Relaxed crystal structures

Ge2ON2 (Cmc21), relaxed in PBE:
{"group": "Cmc2_1", "cell": {"a": 9.435, "b": 5.843, "c": 5.183}, "sites": [["Ge", "8b", 0.1751, 0.1541, 0], ["O", "4a", 0, 0.2419, 0.0828], ["N", "8b", 0.2085, 0.1281, 0.651]]}

BaGeO3 (P212121), relaxed in PBE:
{"group": "P2_12_12_1", "cell": {"a": 4.664, "b": 5.794, "c": 13.068}, "sites": [["Ba", "4a", 0.2765, 0.1821, 0.8609], ["Ge", "4a", 0.6818, 0.31, 0.4237], ["O", "4a", 0.7959, 0.2174, 0.5511], ["O", "4a", 0.7532, 0.1217, 0.323], ["O", "4a", 0.7377, 0.6071, 0.4124]]}

LaGeO2N (P212121), relaxed in PBE:
{"group": "P2_12_12_1", "cell": {"a": 4.86, "b": 4.985, "c": 12.545}, "sites": [["La", "4a", 0.3191, 0.2085, 0.8688], ["Ge", "4a", 0.6696, 0.3027, 0.4292], ["N", "4a", 0.7923, 0.2162, 0.5649], ["O", "4a", 0.7967, 0.1547, 0.3082], ["O", "4a", 0.7246, 0.6649, 0.4211]]}

LaGeO2N (C2/c), no spin, relaxed in PBE:
{"group": "C2/c", "cell": {"a": 10.587, "b": 10.117, "c": 5.884, "beta": 104.68}, "sites": [["La", "4e", 0, 0.3412, 0.25], ["La", "4e", 0, 0.892, 0.25], ["Ge", "8f", 0.2906, 0.0823, 0.2377], ["O", "8f", 0.1146, 0.104, 0.1602], ["O", "8f", 0.3702, 0.2332, 0.3605], ["N", "8f", 0.3527, 0.0377, 0.981]]}

MgGeO3 (R-3), relaxed in PBE:
{"group": "R-3", "cell": {"a": 5.01, "c": 13.925}, "sites": [["Mg", "6c", 0, 0, 0.3593], ["Ge", "6c", 0, 0, 0.1536], ["O", "18f", 0.3152, 0.0249, 0.2442]]}

HfGe2O6 (P-31m), relaxed in PBE:
{"group": "P-31m", "cell": {"a": 4.922, "c": 4.586}, "sites": [["Hf", "1a", 0, 0, 0], ["Ge", "2d", "1/3", "2/3", 0.5], ["O", "6k", 0.3504, 0, 0.2709]]}

ZrGe2O6 (P-31m), relaxed in PBE:
{"group": "P-31m", "cell": {"a": 4.928, "c": 4.616}, "sites": [["Zr", "1a", 0, 0, 0], ["Ge", "2d", "1/3", "2/3", 0.5], ["O", "6k", 0.3512, 0, 0.272]]}

Ge3O3(BO3)2 (P-6m2), relaxed in PBE:
{"group": "P-6m2", "cell": {"a": 7.383, "c": 8.071}, "sites": [["Ge", "3j", 0.1434, 0.8566, 0], ["O", "3j", 0.8679, 0.1321, 0], ["O", "6n", 0.225, 0.775, 0.1762], ["B", "2h", "1/3", "2/3", 0.1753]]}

Ge3O3(BO3)2 (R32), no spin, relaxed in PBE:
{"group": "R32", "cell": {"a": 9.407, "c": 8.681}, "sites": [["Ge", "9d", 0.4326, 0, 0], ["O", "9e", 0.3462, 0, 0.5], ["O", "18f", 0.634, 0.1732, 1.0064], ["B", "6c", 0, 0, 0.3237]]}

Ge3O3(BO3)2 (C2), relaxed in PBE:
{"group": "C2", "cell": {"a": 6.793, "b": 6.985, "c": 9.168, "beta": 89.12}, "sites": [["Ge", "2a", 0, 0.32, 0], ["Ge", "4c", 0.6745, 0.501, 0.2041], ["O", "4c", 0.0181, 0.1983, 0.1688], ["O", "4c", 0.7912, 0.466, 0.0325], ["O", "4c", 0.8235, 0.5594, 0.355], ["O", "4c", 0.0222, 0.7999, 0.24], ["B", "4c", 0.9517, 0.7128, 0.3647], ["O", "2b", 0, 0.7787, 0.5]]}

TiGe2O6 (C2), relaxed in PBE:
{"group": "C2", "cell": {"a": 9.662, "b": 5.111, "c": 5.878, "beta": 88.48}, "sites": [["Ti", "2a", 0, 0.457, 0], ["Ge", "4c", 0.261, 0.2818, 0.3366], ["O", "4c", 0.1278, 0.2543, 0.1388], ["O", "4c", 0.0835, 0.6663, 0.7876], ["O", "4c", 0.7831, 0.117, 0.406]]}

TiGe2O6 (C2), relaxed in PBE:
{"group": "C2", "cell": {"a": 8.994, "b": 5.485, "c": 11.774, "beta": 91.72}, "sites": [["Ge", "2a", 0, 0.4559, 0], ["Ge", "2b", 0, 0.455, 0.5], ["Ge", "4c", 0.2736, 0.2452, 0.1589], ["Ti", "4c", 0.2743, 0.246, 0.6738], ["O", "4c", 0.1525, 0.2649, 0.0374], ["O", "4c", 0.0491, 0.6404, 0.8832], ["O", "4c", 0.7989, 0.0296, 0.2249], ["O", "4c", 0.1456, 0.2687, 0.5524], ["O", "4c", 0.0533, 0.6383, 0.385], ["O", "4c", 0.8002, 0.0406, 0.742]]}

CaGeO3 (Pnma), relaxed in PBE:
{"group": "Pbnm", "cell": {"a": 5.325, "b": 5.373, "c": 7.545}, "sites": [["Ca", "4c", 0.9914, 0.0409, 0.25], ["Ge", "4b", 0, 0.5, 0], ["O", "4c", 0.0747, 0.4836, 0.25], ["O", "8d", 0.71, 0.2884, 0.0389]]}
